Relaxed structures from a DFT study of W in place of Hf at the 180° domain wall on (010) in polar orthorhombic (Pca21) HfO2

They can include metastable forms and reference structures, such as a clean host or a free molecule. Learned potentials proposed many of the starting structures, and made any amorphous part.

The defect with the wall at one place (Hf55O112W, charge +2), relaxed in r2SCAN+rVV10:
168
Lattice="5.0433 5.2312 0 -5.0433 5.2312 0 0.0001 0.0002 35.0619" pbc="T T T"
O -1.223 1.367 0.225
O -3.744 6.483 0.224
O 1.3 6.483 0.224
O -1.223 6.598 0.225
Hf 0.074 2.797 1.151
Hf -2.448 5.051 1.15
Hf 2.595 5.051 1.15
Hf 0.074 8.028 1.151
O -3.098 3.282 2.11
O 1.945 3.282 2.109
O -0.578 4.564 2.11
O -0.578 9.795 2.11
O -0.564 1.948 2.888
O -3.087 5.895 2.887
O 1.956 5.895 2.887
O -0.564 7.18 2.888
Hf 0.095 0.174 3.83
Hf 0.095 5.405 3.83
Hf -2.427 7.668 3.829
Hf 2.616 7.668 3.829
O -1.175 3.851 4.798
O -3.697 3.988 4.799
O 1.346 3.988 4.799
O -1.175 9.083 4.799
O -1.164 1.23 5.222
O -1.164 6.462 5.222
O -3.685 6.608 5.222
O 1.358 6.608 5.222
Hf 0.09 2.783 6.148
Hf -2.431 5.054 6.148
Hf 2.611 5.054 6.147
Hf 0.09 8.013 6.148
O -3.118 3.3 7.156
O 1.925 3.3 7.155
O -0.595 4.536 7.154
O -0.598 9.765 7.156
O -0.575 1.93 7.892
O -3.096 5.903 7.891
O 1.948 5.901 7.892
O -0.573 7.162 7.892
Hf 0.108 0.166 8.825
Hf 0.109 5.395 8.827
Hf -2.412 7.667 8.824
Hf 2.629 7.665 8.826
O -1.168 3.837 9.827
O -3.691 3.992 9.832
O 1.354 3.989 9.834
O -1.166 9.071 9.837
O -1.135 1.214 10.248
O -1.137 6.449 10.243
O -3.658 6.613 10.239
O 1.384 6.612 10.244
Hf -2.418 5.056 11.146
Hf 0.108 2.77 11.152
Hf 2.629 5.049 11.156
Hf 0.107 8.006 11.151
O -3.113 3.309 12.188
O 1.926 3.304 12.197
O -0.602 4.515 12.178
O -0.603 9.74 12.22
O -0.551 1.922 12.924
O -3.076 5.908 12.912
O 1.971 5.902 12.91
O -0.549 7.158 12.914
Hf 0.148 0.161 13.846
Hf 0.129 5.378 13.809
Hf -2.369 7.664 13.837
Hf 2.666 7.671 13.816
O -1.141 3.817 14.865
O -3.659 3.999 14.866
O 1.373 3.998 14.853
O -1.131 9.047 14.962
O -1.093 6.402 15.243
O 1.417 6.61 15.237
O -1.091 1.191 15.306
O -3.609 6.623 15.265
Hf 0.151 2.774 16.17
Hf -2.383 5.044 16.175
Hf 2.611 5.07 16.154
Hf 0.163 7.937 16.17
O -3.076 3.281 17.186
O 1.981 3.313 17.197
O -0.593 4.478 17.244
O -0.47 9.824 17.375
O -3.222 5.877 17.936
O 1.944 5.928 17.872
O -0.628 7.137 17.862
O -0.464 1.855 17.967
Hf 2.675 7.675 18.841
W 0.128 0.167 18.9
Hf 0.136 5.408 18.885
Hf -2.406 7.696 18.885
O 1.404 4.042 19.847
O -3.709 4.139 19.773
O -1.079 9.108 19.771
O -1.155 3.794 19.872
O 3.963 6.323 20.13
O 1.332 1.394 20.2
O -1.145 6.472 20.235
O 1.423 6.696 20.218
Hf 0.137 2.822 21.261
Hf -2.386 5.088 21.263
Hf 2.635 5.068 21.269
Hf 0.115 8.022 21.262
O -3.095 3.319 22.131
O 1.972 3.294 22.15
O -0.553 4.58 22.17
O -0.579 9.786 22.157
O -0.651 1.919 22.857
O -3.14 5.942 22.904
O 1.893 5.935 22.904
O -0.611 7.177 22.915
Hf 0.049 0.188 23.93
Hf 2.566 7.687 23.925
Hf 0.052 5.423 23.951
Hf -2.464 7.682 23.95
O 1.264 3.868 24.803
O -1.26 3.999 24.804
O 3.787 4.006 24.812
O 1.261 9.103 24.799
O -1.229 1.277 25.242
O 1.291 1.37 25.259
O -1.229 6.502 25.267
O 1.297 6.607 25.262
Hf 0 2.807 26.241
Hf -2.521 5.059 26.241
Hf 2.526 5.065 26.24
Hf 0.005 8.043 26.244
O -1.873 3.285 27.145
O -4.392 4.583 27.146
O 0.65 4.585 27.141
O -1.872 8.518 27.146
O 0.665 1.951 27.924
O -1.857 5.915 27.925
O 3.192 5.92 27.92
O 0.665 7.181 27.926
Hf 0.006 0.184 28.923
Hf 0.004 5.414 28.92
Hf -2.516 7.681 28.92
Hf 2.527 7.682 28.922
O 1.259 3.864 29.828
O -1.262 3.998 29.83
O 3.781 4 29.829
O 1.259 9.095 29.83
O -1.245 1.379 30.262
O -3.766 6.484 30.263
O 1.277 6.483 30.262
O -1.245 6.61 30.262
Hf 0.004 2.8 31.236
Hf -2.518 5.06 31.235
Hf 2.525 5.06 31.235
Hf 0.003 8.031 31.236
O -1.862 3.284 32.165
O -4.383 4.574 32.166
O 0.661 4.573 32.166
O -1.862 8.515 32.165
O 0.676 1.953 32.947
O -1.844 5.903 32.946
O 3.199 5.903 32.946
O 0.676 7.184 32.946
Hf 0.027 0.184 33.915
Hf 0.027 5.415 33.916
Hf -2.494 7.669 33.914
Hf 2.549 7.669 33.914
O -1.196 3.866 34.83
O -3.718 3.985 34.831
O 1.325 3.985 34.831
O -1.196 9.097 34.83
